Relaxed point defects in Cu2In2SiS6 (Cc)

Each is one defect in a periodic cell, named by the atoms that it adds and removes. Nearby atoms may have rearranged, and its site needn't be the most stable one. Unless it was free, the lattice is the bulk crystal's, which may come from another functional.

Cu in place of one Si atom (Cu13In12S36Si5, charge -2, atomic moments summing to 0.8 μB), loosely relaxed in r2SCAN:
66
Lattice="-5.9594 10.2173 0.0011 -5.9594 -10.2173 0.0011 -4.1722 0 11.2621" pbc="T T T"
In -7.786 -6.324 0.031
In -1.876 -2.946 0.004
Cu -6.018 -2.569 0.06
In -7.982 0.642 0.133
S -10.054 1.941 0.443
S -3.902 -1.678 0.632
S -3.854 5.206 0.605
S -7.76 5.054 1.166
Cu -4.065 -6.065 1.295
S -7.843 -1.604 1.273
S -1.851 1.726 1.252
Cu -4.192 1.647 1.707
Cu -10.24 -1.741 1.774
Cu -9.52 1.695 2.544
Si -9.743 -5.175 2.717
Si -3.809 -1.719 2.742
S -10.997 0.021 3.16
S -5.04 3.414 3.266
In -6.566 -7.877 3.442
S -10.634 -3.379 3.398
S -5.164 -3.208 3.373
S -4.589 0.125 3.388
In -6.981 5.854 3.426
S -7.843 -5.351 3.53
S -10.473 3.688 3.477
S -7.841 8.306 3.53
In -6.884 -0.97 3.566
S -7.963 1.28 3.971
In -9.807 -0.25 5.369
In -3.876 2.926 5.49
In -9.997 6.273 5.504
S -7.744 -8.694 5.589
Cu -8.047 -4.221 5.625
S -7.803 4.99 5.634
S -7.857 -1.939 5.684
Cu -7.996 9.412 5.663
Cu -8.036 2.728 5.787
S -11.84 -1.635 6.231
S -5.939 1.698 6.237
S -6.024 -5.216 6.254
S -9.914 -5.143 6.834
S -3.942 -1.747 6.826
S -9.94 1.75 6.972
Cu -6.288 -1.569 7.365
Cu -12.285 1.83 7.443
Cu -6.266 5.258 7.376
Si -11.788 -1.591 8.324
Si -5.851 1.788 8.319
Si -11.813 5.18 8.339
S -6.918 -3.323 8.931
S -6.904 3.502 8.95
S -9.854 -8.483 9.029
In -9.14 -6.033 9.037
S -12.703 -3.376 9.016
S -6.767 0.023 9.038
S -12.889 0.076 8.983
In -9.108 7.618 9.027
S -9.858 -1.68 9.145
In -9.166 0.757 9.109
S -12.72 3.437 9.09
S -9.842 5.156 9.062
Cu -10.211 -9.444 11.227
S -9.854 -4.943 11.187
S -9.907 1.88 11.242
Cu -10.068 4.235 11.237
S -9.902 8.668 11.179

Cu in place of one In atom (Cu13In11S36Si6, charge -2), loosely relaxed in r2SCAN:
66
Lattice="-5.9594 10.2173 0.0011 -5.9594 -10.2173 0.0011 -4.1722 0 11.2621" pbc="T T T"
In -7.822 -6.332 0.004
S -5.896 1.765 0.016
Cu -5.876 -9.383 0.062
S -3.906 -1.668 0.595
S -9.742 1.695 0.564
S -3.918 5.142 0.602
S -7.817 -1.607 1.129
S -1.87 1.704 1.24
S -7.799 5.121 1.219
Cu -4.205 -5.262 1.691
Cu -10.078 -1.804 1.738
Cu -4.285 1.56 1.671
Si -9.711 1.639 2.621
Si -9.736 -5.179 2.701
Si -3.785 -1.762 2.696
S -4.825 -3.499 3.281
In -7.073 -0.774 3.296
S -10.818 -0.053 3.286
S -4.863 3.329 3.289
In -6.997 -7.648 3.443
S -10.625 -3.399 3.406
S -4.679 0.001 3.415
S -10.62 3.41 3.386
In -7.021 6.001 3.432
S -7.782 -5.18 3.466
S -7.813 1.664 3.543
S -7.784 8.46 3.453
S -7.774 -1.832 5.539
S -7.784 -8.656 5.62
Cu -8.023 -4.167 5.628
In -9.902 -0.462 5.615
In -3.959 2.918 5.608
S -7.79 4.957 5.6
In -9.91 6.346 5.626
Cu -8.025 9.446 5.622
Cu -8.079 2.6 5.684
S -5.978 -5.164 6.238
S -11.949 -1.75 6.239
S -5.992 1.651 6.254
S -9.872 -5.124 6.869
S -3.941 -1.681 6.852
S -9.905 1.673 6.928
Cu -6.32 -1.543 7.361
Cu -6.277 5.246 7.369
Cu -12.276 1.737 7.491
Si -11.805 5.184 8.343
Si -11.824 -1.607 8.358
Si -5.878 1.762 8.357
S -6.937 -3.321 8.905
S -6.916 3.5 8.928
S -12.703 -3.415 9.042
S -9.83 -1.721 9.013
S -12.865 0.048 9.046
S -9.876 -8.484 9.112
In -9.093 -6.043 9.089
S -6.805 0.011 9.059
S -12.688 3.42 9.086
S -9.858 5.224 9.113
In -9.052 7.724 9.085
In -9.237 0.761 9.216
S -9.888 -4.933 11.201
In -6.019 -2.914 11.228
Cu -12.064 0.415 11.238
Cu -10.13 4.079 11.247
Cu -10.174 -2.549 11.254
S -9.872 8.689 11.252

Cu in place of one In atom (Cu13In11S36Si6, charge -1, atomic moments summing to 0.9 μB), loosely relaxed in r2SCAN:
66
Lattice="-5.9594 10.2173 0.0011 -5.9594 -10.2173 0.0011 -4.1722 0 11.2621" pbc="T T T"
S -5.845 1.74 0.006
Cu -5.877 -9.411 0.058
S -3.926 -1.666 0.6
S -9.749 1.631 0.574
S -3.927 5.128 0.598
S -7.825 -1.541 1.139
S -1.857 1.705 1.232
S -7.812 5.115 1.217
Cu -4.212 -5.245 1.694
Cu -10.073 -1.827 1.746
Cu -4.28 1.554 1.693
Si -9.735 -5.184 2.7
Si -3.779 -1.769 2.7
Si -9.708 1.622 2.652
S -4.848 -3.49 3.28
S -10.815 -0.069 3.294
S -4.868 3.332 3.293
In -7.005 -7.642 3.444
S -10.622 -3.403 3.405
In -7.048 -0.752 3.354
S -4.658 0.004 3.425
S -10.624 3.402 3.362
In -7.026 5.999 3.431
S -7.78 -5.177 3.459
S -7.804 1.672 3.545
S -7.778 8.457 3.455
S -7.772 -1.834 5.548
S -7.786 -8.659 5.611
Cu -8.021 -4.172 5.626
In -9.904 -0.468 5.624
In -3.956 2.921 5.616
S -7.79 4.96 5.598
In -9.911 6.345 5.617
Cu -8.026 9.442 5.626
Cu -8.067 2.607 5.689
S -5.978 -5.171 6.23
S -11.949 -1.749 6.242
S -5.985 1.648 6.255
S -9.884 -5.11 6.857
S -3.937 -1.691 6.86
S -9.899 1.678 6.922
Cu -6.311 -1.539 7.361
Cu -6.286 5.251 7.378
Cu -12.268 1.759 7.479
Si -11.812 5.178 8.334
Si -11.824 -1.604 8.354
Si -5.871 1.77 8.355
S -6.93 -3.317 8.898
S -6.926 3.502 8.922
S -9.83 -1.724 9.016
S -12.849 0.069 9.035
S -9.871 -8.46 9.118
In -9.107 -6.011 9.071
S -12.708 -3.403 9.052
S -6.783 0.011 9.065
S -12.709 3.423 9.082
S -9.863 5.193 9.104
In -9.072 7.684 9.083
In -9.198 0.749 9.174
S -9.899 -4.919 11.205
In -6.043 -2.917 11.229
Cu -10.235 -2.533 11.241
Cu -12.031 0.467 11.245
Cu -10.136 4.063 11.245
S -9.878 8.669 11.248
In -11.997 -6.334 11.252

Si in place of one S atom (Cu12In12S35Si7, charge -2), loosely relaxed in r2SCAN:
66
Lattice="-5.9594 10.2173 0.0011 -5.9594 -10.2173 0.0011 -4.1722 0 11.2621" pbc="T T T"
In -7.826 -6.358 0.002
Cu -5.989 -2.618 0.011
S -5.692 1.818 0.01
Cu -5.949 4.129 0.002
S -3.927 -1.649 0.618
S -9.862 1.747 0.581
S -3.91 5.136 0.607
S -7.811 -1.694 1.25
S -1.856 1.674 1.238
S -7.791 5.145 1.228
Cu -4.181 -5.245 1.736
Cu -10.159 -1.808 1.759
Cu -4.22 1.545 1.779
Si -9.725 -5.203 2.707
Si -3.775 -1.769 2.715
Si -9.737 1.609 2.683
S -4.817 -3.503 3.294
S -10.821 -0.083 3.272
S -4.882 3.332 3.297
S -7.764 -5.236 3.444
S -10.566 -3.405 3.425
S -7.756 1.67 3.378
S -10.628 3.395 3.388
In -6.982 6.076 3.423
S -7.767 8.511 3.44
In -6.992 -7.715 3.468
In -7.076 -0.791 3.484
S -4.683 -0.021 3.458
S -7.747 4.98 5.53
S -7.79 -8.682 5.636
Cu -8.049 -4.206 5.583
S -7.804 -1.891 5.575
Cu -8.078 2.62 5.625
In -3.972 2.862 5.627
In -9.89 6.305 5.632
Cu -7.983 9.414 5.651
In -9.913 -0.254 5.777
S -5.999 -5.144 6.233
S -11.918 -1.823 6.227
S -6.04 1.644 6.23
S -9.885 -5.137 6.837
Si -9.978 2.074 6.803
S -3.93 -1.718 6.853
Cu -6.285 5.246 7.331
Cu -6.334 -1.557 7.357
Cu -12.198 1.832 7.417
Si -11.81 -1.676 8.319
Si -5.888 1.722 8.34
Si -11.836 5.159 8.338
S -6.957 -3.336 8.902
S -12.945 0.014 8.923
In -9.165 0.912 8.895
S -6.879 3.497 8.925
S -9.868 -8.477 9.056
In -9.151 -6 9.074
S -12.719 -3.446 9.055
S -9.892 -1.662 9.149
S -6.744 -0.032 9.099
S -12.763 3.414 9.078
S -9.881 5.162 9.1
In -9.092 7.633 9.072
Cu -10.119 -9.437 11.233
In -6.062 -2.907 11.216
In -11.967 0.48 11.227
S -9.881 8.653 11.234
S -9.89 -4.959 11.253

Si in place of one S atom (Cu12In12S35Si7, charge -1, atomic moments summing to 0.7 μB), loosely relaxed in r2SCAN:
66
Lattice="-5.9594 10.2173 0.0011 -5.9594 -10.2173 0.0011 -4.1722 0 11.2621" pbc="T T T"
S -5.707 1.841 0.075
S -3.914 -1.637 0.61
S -9.87 1.758 0.568
S -3.9 5.146 0.61
S -7.808 -1.703 1.249
S -1.854 1.684 1.229
S -7.795 5.13 1.219
Cu -4.188 -5.239 1.734
Cu -10.158 -1.833 1.74
Cu -4.195 1.553 1.822
Si -9.718 -5.191 2.711
Si -3.778 -1.775 2.707
Si -9.739 1.621 2.668
S -10.844 -0.081 3.219
S -4.839 -3.5 3.283
S -4.872 3.341 3.307
In -7 -7.682 3.445
S -10.575 -3.401 3.427
S -7.767 1.659 3.387
S -10.625 3.397 3.397
In -6.979 6.048 3.407
S -7.774 8.48 3.443
S -7.763 -5.209 3.467
In -7.069 -0.801 3.486
S -4.681 -0.03 3.47
S -7.735 4.993 5.544
S -7.78 -8.687 5.614
Cu -8.029 -4.162 5.623
S -7.857 -1.841 5.612
Cu -8.072 2.645 5.636
In -3.959 2.881 5.624
In -9.891 6.31 5.609
Cu -8.012 9.413 5.642
In -10.043 -0.296 5.665
S -5.982 -5.175 6.228
S -11.961 -1.848 6.231
S -6.021 1.648 6.221
Si -9.91 1.998 6.805
S -9.871 -5.139 6.851
S -3.949 -1.731 6.857
Cu -6.339 -1.558 7.369
Cu -6.274 5.247 7.353
Cu -12.148 1.735 7.451
Si -11.806 -1.672 8.325
Si -5.89 1.733 8.331
Si -11.819 5.155 8.335
S -6.956 -3.352 8.904
S -12.96 0.003 8.935
S -6.886 3.498 8.924
S -9.871 -8.49 9.047
In -9.191 0.987 9.027
In -9.129 -6.028 9.07
S -12.698 -3.44 9.075
S -9.879 -1.605 9.125
S -6.803 -0.007 9.065
S -12.723 3.389 9.06
S -9.863 5.149 9.087
In -9.084 7.614 9.067
Cu -10.125 -9.442 11.222
S -9.869 -4.956 11.224
In -6.06 -2.914 11.221
In -11.981 0.476 11.247
S -9.882 8.65 11.217
In -11.988 -6.345 11.26
Cu -10.139 -2.605 11.252
Cu -10.11 4.157 11.26

Si in place of one Cu atom (Cu11In12S36Si7, charge +3), loosely relaxed in r2SCAN:
66
Lattice="-5.9594 10.2173 0.0011 -5.9594 -10.2173 0.0011 -4.1722 0 11.2621" pbc="T T T"
S -5.659 -4.872 0.022
In -2.037 -2.865 0.022
Cu -5.952 -2.547 0.015
S -3.966 -1.482 0.626
S -9.855 1.71 0.582
S -3.916 5.004 0.604
S -1.446 1.632 1.023
S -7.863 -1.761 1.244
S -7.789 5.195 1.237
Cu -4.132 -5.163 1.774
Cu -10.179 -1.759 1.816
Cu -5.252 1.629 2.052
Si -9.736 -5.209 2.7
Si -3.787 -1.717 2.724
Si -9.719 1.616 2.785
S -4.908 -3.429 3.267
S -10.891 -0.02 3.349
S -7.776 -5.296 3.447
S -10.558 -3.378 3.379
S -7.744 1.544 3.434
S -10.526 3.452 3.395
S -5.029 3.463 3.434
S -7.779 8.447 3.44
In -6.871 -7.697 3.507
In -6.998 -0.981 3.464
S -4.708 0.005 3.546
In -6.945 5.992 3.498
S -7.779 -8.711 5.594
Cu -8.056 -4.272 5.619
S -7.828 -1.93 5.607
Cu -7.953 2.562 5.619
In -3.909 2.934 5.64
S -7.805 4.93 5.597
In -9.928 6.307 5.573
Cu -8.031 9.403 5.605
In -9.925 -0.526 5.68
S -5.986 -5.197 6.228
S -11.963 -1.837 6.207
S -5.91 1.571 6.283
S -3.961 -1.694 6.802
S -9.939 -5.091 6.86
S -9.872 1.68 6.87
Cu -6.271 -1.422 7.215
Cu -12.236 1.829 7.355
Cu -6.33 5.241 7.366
Si -11.818 -1.691 8.298
Si -11.772 5.12 8.325
Si -5.874 1.676 8.376
S -6.98 -3.395 8.919
S -12.934 0.019 8.857
S -6.905 3.426 8.904
In -9.052 7.653 8.949
S -12.751 3.385 9.033
In -8.845 -5.392 9.067
S -12.702 -3.441 9.092
S -9.874 -1.645 9.094
S -6.758 -0.093 9.075
In -9.092 0.814 9.09
S -9.852 5.233 9.145
S -9.822 -8.545 9.183
Si -9.943 -9.395 11.149
In -11.945 0.291 11.129
In -11.927 -6.241 11.16
S -10.045 1.902 11.187
S -9.838 8.819 11.246
Cu -10.219 4.233 11.258

Si in place of one Cu atom (Cu11In12S36Si7, charge +2, atomic moments summing to 0.6 μB), loosely relaxed in r2SCAN:
66
Lattice="-5.9594 10.2173 0.0011 -5.9594 -10.2173 0.0011 -4.1722 0 11.2621" pbc="T T T"
S -5.684 -4.858 0.017
Cu -5.935 -2.532 0.015
S -5.585 9.042 0.008
S -3.883 -1.592 0.582
S -9.74 1.898 0.625
S -3.968 5.037 0.583
S -7.35 -8.472 1.051
S -7.84 -1.735 1.25
S -7.851 5.056 1.277
Cu -4.187 -5.164 1.781
Cu -10.171 -1.697 1.803
Cu -5.24 1.627 2.035
Si -9.758 -5.182 2.679
Si -3.765 -1.739 2.673
Si -9.68 1.664 2.815
S -10.598 -3.36 3.345
S -4.918 -3.416 3.278
S -10.86 0.013 3.335
S -7.792 -5.25 3.42
S -5.004 3.455 3.42
In -6.871 -7.646 3.52
In -6.963 -0.993 3.476
S -4.678 -0.004 3.501
S -7.711 1.547 3.475
S -10.52 3.475 3.459
In -6.977 5.95 3.455
S -7.786 8.409 3.465
S -7.795 -8.73 5.566
Cu -8.071 -4.267 5.614
S -7.823 -1.926 5.617
Cu -7.929 2.549 5.643
In -3.909 2.935 5.639
S -7.805 4.919 5.591
In -9.93 6.299 5.588
Cu -8.068 9.365 5.622
In -9.927 -0.53 5.675
S -6.007 -5.22 6.176
S -11.974 -1.825 6.216
S -5.878 1.555 6.313
S -9.968 -5.092 6.838
S -3.966 -1.743 6.858
S -9.854 1.663 6.882
Cu -6.272 -1.488 7.275
Cu -12.24 1.792 7.312
Cu -6.348 5.249 7.367
Si -11.858 -1.694 8.314
Si -11.821 5.071 8.276
Si -5.858 1.677 8.409
S -7.049 -3.47 8.875
S -12.926 0.043 8.864
S -6.925 3.414 8.909
S -12.798 3.344 8.977
S -9.877 5.065 9.043
In -8.877 -5.403 9.056
S -12.77 -3.439 9.08
S -9.898 -1.677 9.087
S -6.729 -0.104 9.099
In -9.078 0.765 9.1
In -9.207 7.55 9.093
S -9.805 -8.427 9.206
In -11.964 0.322 11.141
Si -9.83 -9.231 11.205
In -11.964 -6.187 11.156
In -6.019 -2.964 11.219
S -10.027 1.885 11.175
Cu -10.257 4.229 11.224

Si in place of one In atom (Cu12In11S36Si7, charge +1), loosely relaxed in r2SCAN:
66
Lattice="-5.9594 10.2173 0.0011 -5.9594 -10.2173 0.0011 -4.1722 0 11.2621" pbc="T T T"
Si -7.727 0.417 0.049
S -5.887 1.691 0.021
Cu -6.008 4.095 0.011
S -3.765 -1.591 0.63
S -9.424 1.607 0.591
S -3.997 5.187 0.597
S -7.516 -1.45 1.084
S -2.046 1.761 1.152
S -7.825 5.028 1.258
Cu -4.22 -5.193 1.664
Cu -4.304 1.598 1.808
Cu -11.077 -1.814 1.981
Si -9.75 -5.153 2.691
Si -3.7 -1.767 2.73
Si -9.612 1.602 2.7
S -10.604 3.394 3.214
In -6.976 -7.743 3.327
S -4.892 -3.438 3.254
S -10.921 0.042 3.322
S -4.969 3.404 3.289
S -7.789 -5.233 3.426
S -10.619 -3.398 3.521
In -6.903 -0.799 3.481
S -4.551 0.021 3.488
In -6.974 5.851 3.489
S -7.75 8.347 3.592
S -7.773 1.593 3.676
S -7.784 -8.628 5.532
Cu -8.008 -4.213 5.59
S -7.78 -1.874 5.581
In -9.9 -0.453 5.633
In -3.934 2.988 5.567
In -9.897 6.339 5.569
S -7.796 4.94 5.659
Cu -8.078 9.48 5.727
Cu -7.985 2.635 5.802
S -5.958 -5.232 6.194
S -5.9 1.641 6.273
S -11.991 -1.584 6.383
Cu -12.089 2.505 6.829
S -9.883 -5.088 6.859
S -3.937 -1.753 6.924
S -9.857 1.749 6.88
Cu -6.28 -1.592 7.38
Cu -6.253 5.293 7.391
Si -11.812 5.115 8.314
Si -5.79 1.809 8.364
Si -11.717 -1.641 8.47
S -6.913 -3.375 8.879
S -6.908 3.511 8.905
S -9.699 -1.737 8.979
S -12.727 3.338 8.958
In -9.102 -6.011 9.062
S -12.667 -3.407 9.118
S -6.737 0.028 9.064
In -9.165 0.762 9.082
S -9.864 5.063 9.095
In -9.097 7.492 9.101
S -9.837 -8.467 9.225
S -12.632 0.092 9.298
Cu -5.15 0.423 10.844
In -12.02 -6.217 11.237
S -9.873 -4.877 11.182
In -6.078 -3.075 11.229
Cu -9.953 -2.508 11.175
S -10.022 8.649 11.16

In in place of one S atom (Cu12In13S35Si6, charge +1), loosely relaxed in r2SCAN:
66
Lattice="-5.9594 10.2173 0.0011 -5.9594 -10.2173 0.0011 -4.1722 0 11.2621" pbc="T T T"
In -5.339 -8.99 0.01
In -7.81 -6.201 0.026
Cu -1.903 -0.147 0.003
S -5.715 1.912 0.033
In -7.958 0.72 0.335
S -3.692 -1.63 0.621
S -3.887 5.248 0.643
S -7.747 -1.681 1.258
S -2.11 1.786 1.276
S -7.731 4.993 1.31
Cu -4.125 -5.209 1.533
Cu -10.108 -1.847 1.746
Cu -4.353 1.701 1.892
Si -9.437 1.463 2.449
Si -9.672 -5.174 2.746
Si -3.645 -1.755 2.746
S -10.461 3.286 2.942
S -10.869 -0.018 3.068
S -4.824 -3.451 3.227
In -6.831 -7.782 3.424
S -7.684 -5.288 3.415
S -4.58 0.004 3.448
S -4.941 3.435 3.376
S -10.498 -3.367 3.481
In -6.858 -1.013 3.495
In -6.866 5.953 3.5
S -7.693 8.408 3.578
S -7.892 1.353 3.9
In -9.762 -0.29 5.463
S -7.7 -8.645 5.611
Cu -7.945 -4.214 5.56
S -7.751 -1.907 5.648
In -9.892 6.399 5.571
In -3.888 2.925 5.687
S -7.769 5.05 5.653
Cu -7.956 9.48 5.702
Cu -8.085 2.815 5.82
S -5.91 -5.207 6.183
S -6.036 1.731 6.204
S -11.824 -1.546 6.314
S -9.888 -4.987 6.744
S -3.9 -1.661 6.865
S -9.883 1.779 6.957
Cu -6.232 -1.537 7.382
Cu -6.239 5.37 7.393
Cu -12.219 1.861 7.469
Si -5.793 1.904 8.265
Si -11.75 5.156 8.283
Si -11.749 -1.492 8.422
S -9.694 -8.227 8.638
In -9.032 -5.685 8.949
S -6.916 -3.344 8.852
S -6.859 3.577 8.945
In -9.067 7.623 9.04
S -12.652 -3.299 9.069
S -9.774 -1.582 9.139
S -6.642 0.104 9.06
S -12.845 0.182 9.142
S -12.714 3.47 9.103
S -9.813 5.172 9.089
In -9.117 0.864 9.155
S -9.844 -4.834 11.158
In -6.027 -3.213 11.191
S -9.969 8.537 11.224
Cu -10.115 -2.475 11.254
Cu -10.036 4.228 11.252

In in place of one S atom (Cu12In13S35Si6, charge +3), loosely relaxed in r2SCAN:
66
Lattice="-5.9594 10.2173 0.0011 -5.9594 -10.2173 0.0011 -4.1722 0 11.2621" pbc="T T T"
Cu -5.929 -9.536 0.005
In -1.911 -2.946 0.035
S -5.539 2.021 0.006
Cu -5.974 -2.668 0.112
Cu -5.929 4.31 0.075
S -9.758 1.608 0.511
S -3.924 -1.646 0.608
S -3.853 5.25 0.603
In -7.432 0.642 0.713
S -1.794 1.669 1.183
S -7.797 -1.755 1.339
S -7.813 5.106 1.27
Cu -4.21 -5.245 1.75
Cu -10.149 -1.843 1.805
Cu -4.112 1.565 1.778
Si -9.737 1.576 2.634
Si -9.716 -5.159 2.701
Si -3.772 -1.771 2.712
S -4.881 3.345 3.224
In -6.948 -7.623 3.341
S -4.925 -3.46 3.309
S -10.896 -0.068 3.263
S -7.735 1.464 3.329
S -4.67 -0.009 3.438
S -10.545 3.378 3.386
S -7.764 -5.205 3.481
S -10.589 -3.406 3.491
In -6.974 5.992 3.459
S -7.793 8.429 3.502
In -6.911 -1.14 3.606
S -7.852 -8.635 5.534
In -4.033 3.012 5.543
Cu -8.096 -4.27 5.632
In -9.93 -0.451 5.563
Cu -7.959 2.596 5.576
S -7.776 4.923 5.585
In -9.915 6.233 5.588
S -7.881 -1.941 5.728
Cu -8.173 9.409 5.669
S -5.957 1.556 6.173
S -6.031 -5.287 6.258
S -11.997 -1.665 6.256
S -9.844 1.769 6.758
Cu -12.126 2.523 6.833
S -9.935 -5.098 6.88
S -4.016 -1.803 6.906
Cu -6.336 5.252 7.401
Cu -6.378 -1.66 7.474
In -13.687 0.557 8.189
Si -5.874 1.671 8.262
Si -12.004 -1.546 8.352
Si -11.828 5.065 8.369
S -6.853 3.45 8.874
S -7.02 -3.484 8.97
In -9.11 1.013 9.043
S -9.857 -8.48 9.122
In -9.073 -5.863 9.09
S -12.784 -3.364 9.051
S -6.819 -0.032 9.057
S -12.738 3.248 9.057
S -9.87 5.006 9.086
In -9.238 7.435 9.116
S -10.232 -1.274 9.405
In -12.017 -6.339 11.248
S -9.881 8.584 11.242
S -9.881 -4.965 11.254

In in place of one S atom (Cu12In13S35Si6, charge -1), loosely relaxed in r2SCAN:
66
Lattice="-5.9594 10.2173 0.0011 -5.9594 -10.2173 0.0011 -4.1722 0 11.2621" pbc="T T T"
In -7.86 -6.353 0.011
S -5.746 -4.948 0.024
Cu -6.032 -2.604 0.037
Cu -5.941 4.134 0.038
S -5.732 8.657 0.011
In -7.791 0.533 0.129
S -5.706 1.846 0.13
S -3.954 -1.636 0.616
S -9.911 1.787 0.585
S -3.914 5.174 0.623
S -1.885 1.676 1.231
S -7.79 5.182 1.231
S -7.842 -1.699 1.289
Cu -4.179 -5.228 1.746
Cu -10.189 -1.745 1.829
Cu -4.211 1.572 1.848
Si -9.695 -5.166 2.724
Si -3.782 -1.739 2.709
Si -9.77 1.629 2.681
S -4.828 -3.48 3.297
S -10.928 0.001 3.289
S -7.744 1.591 3.268
S -4.889 3.383 3.32
In -6.907 6.22 3.328
In -6.927 -7.792 3.448
S -10.59 3.43 3.431
S -7.779 8.582 3.443
S -7.736 -5.289 3.458
S -10.489 -3.358 3.48
In -7.045 -0.902 3.533
S -4.695 -0.013 3.482
Cu -7.523 2.919 5.122
S -7.613 5.164 5.469
S -7.9 -8.76 5.589
Cu -7.958 -4.247 5.565
S -7.758 -1.952 5.62
In -3.96 2.941 5.611
In -9.885 6.319 5.612
Cu -8.074 9.299 5.689
In -9.819 -0.092 5.845
S -5.975 1.612 6.21
S -5.935 -5.282 6.261
S -11.919 -1.658 6.258
S -9.84 -5.113 6.855
S -3.953 -1.753 6.894
In -9.534 2.768 6.87
Cu -6.212 5.252 7.336
Cu -6.298 -1.571 7.371
Cu -13.212 1.718 7.714
Si -11.813 -1.69 8.34
Si -5.897 1.717 8.334
Si -11.836 5.148 8.369
S -6.983 -3.356 8.88
S -6.884 3.5 8.893
S -12.715 -3.479 9.033
In -9.307 0.867 8.988
S -9.875 -8.445 9.075
In -9.171 -5.942 9.119
S -13.01 -0.093 9.109
S -6.791 -0.023 9.055
In -9.058 7.666 9.125
S -9.899 -1.718 9.168
S -12.771 3.412 9.158
S -9.89 5.168 9.152
Cu -10.142 -9.457 11.243
In -6.095 -2.88 11.195

In in place of one S atom (Cu12In13S35Si6, charge -3), relaxed in r2SCAN:
66
Lattice="-5.9594 10.2173 0.0011 -5.9594 -10.2173 0.0011 -4.1722 0 11.2621" pbc="T T T"
S -5.748 -4.938 0.03
Cu -5.946 4.147 0.001
S -5.711 8.695 0.03
Cu -6.019 -2.611 0.089
In -7.779 0.518 0.059
S -5.705 1.854 0.075
S -9.896 1.763 0.566
S -3.918 5.17 0.611
S -3.937 -1.616 0.652
S -1.891 1.685 1.242
S -7.811 5.196 1.207
S -7.822 -1.677 1.296
Cu -4.181 -5.206 1.74
Cu -10.19 -1.74 1.825
Cu -4.235 1.628 1.849
Si -9.734 -5.189 2.714
Si -3.759 -1.733 2.746
Si -9.768 1.628 2.668
S -4.829 -3.459 3.315
S -10.867 -0.024 3.304
S -7.753 1.656 3.286
S -4.991 3.425 3.309
S -7.772 -5.286 3.447
S -10.509 -3.362 3.449
S -10.635 3.429 3.369
In -6.916 6.094 3.383
In -6.977 -7.792 3.492
In -7.04 -0.811 3.521
S -4.663 0.02 3.489
S -7.759 8.526 3.485
Cu -7.874 2.734 5.381
S -7.719 5.036 5.49
Cu -8.121 -4.25 5.554
S -7.7 -1.966 5.576
In -3.903 2.772 5.608
In -9.88 6.35 5.637
Cu -7.911 9.416 5.706
S -7.59 -8.714 5.754
In -9.75 -0.163 5.89
S -6.073 1.621 6.21
S -6.015 -5.105 6.257
S -11.846 -1.795 6.266
In -10.063 2.587 6.723
S -9.918 -5.155 6.828
S -3.889 -1.691 6.864
Cu -6.281 5.247 7.299
Cu -6.28 -1.538 7.361
Cu -12.344 1.739 7.705
Si -5.938 1.716 8.321
Si -11.789 -1.725 8.35
Si -11.86 5.196 8.372
S -6.965 -3.299 8.919
In -9.262 0.886 8.866
S -6.943 3.486 8.903
S -9.907 -8.448 9.04
S -12.736 -3.488 9.042
S -12.978 -0.075 9.04
In -9.211 -5.949 9.077
S -6.746 -0.046 9.098
S -9.895 5.198 9.101
In -9.072 7.704 9.113
S -9.897 -1.727 9.222
S -12.8 3.474 9.163
Cu -10.153 -9.415 11.198
In -12.025 -6.357 11.245
In -6.068 -2.842 11.226

In in place of one S atom (Cu12In13S35Si6, charge +2, atomic moments summing to 0.7 μB), loosely relaxed in r2SCAN:
66
Lattice="-5.9594 10.2173 0.0011 -5.9594 -10.2173 0.0011 -4.1722 0 11.2621" pbc="T T T"
Cu -5.956 -9.538 0.013
In -1.899 -2.94 0.019
Cu -5.957 -2.615 0.074
Cu -5.935 4.285 0.064
S -9.799 1.634 0.541
S -3.894 -1.628 0.625
S -3.881 5.247 0.601
In -7.483 0.698 0.742
S -1.812 1.718 1.168
S -7.789 -1.721 1.303
S -7.817 5.107 1.255
Cu -4.215 -5.256 1.707
Cu -10.148 -1.834 1.804
Cu -4.111 1.585 1.776
Si -9.721 -5.133 2.698
Si -3.757 -1.755 2.726
Si -9.754 1.594 2.665
S -4.852 3.355 3.24
In -6.982 -7.533 3.312
S -4.911 -3.444 3.31
S -10.874 -0.075 3.285
S -7.74 1.483 3.342
S -7.757 -5.107 3.437
S -4.673 0.007 3.435
S -10.552 3.41 3.388
S -10.616 -3.395 3.485
In -6.995 5.989 3.454
S -7.784 8.435 3.523
In -6.911 -1.139 3.59
S -7.801 -8.604 5.452
Cu -8.088 -4.274 5.628
In -9.966 -0.489 5.608
Cu -7.975 2.569 5.643
In -3.989 2.986 5.56
S -7.779 4.901 5.577
In -9.928 6.21 5.595
S -7.87 -1.933 5.719
Cu -8.109 9.354 5.684
S -5.943 1.574 6.203
S -6.038 -5.288 6.256
S -12 -1.701 6.332
S -9.861 1.733 6.796
Cu -12.127 2.518 6.831
S -9.934 -5.101 6.866
S -4.02 -1.848 6.916
Cu -6.338 5.251 7.376
Cu -6.356 -1.655 7.465
In -13.784 0.448 8.129
Si -5.902 1.726 8.3
Si -11.842 5.06 8.372
Si -11.949 -1.547 8.469
S -6.958 3.466 8.861
S -7.012 -3.469 8.962
S -12.75 3.255 9.039
In -9.074 -5.856 9.085
S -12.733 -3.424 9.075
S -6.799 -0.023 9.056
In -9.144 0.877 9.062
S -9.882 5.003 9.084
In -9.171 7.409 9.123
S -9.939 -8.371 9.209
S -9.994 -1.515 9.241
In -12.031 -6.309 11.194
S -9.894 -4.926 11.243
S -9.73 1.984 11.25
S -9.872 8.592 11.233
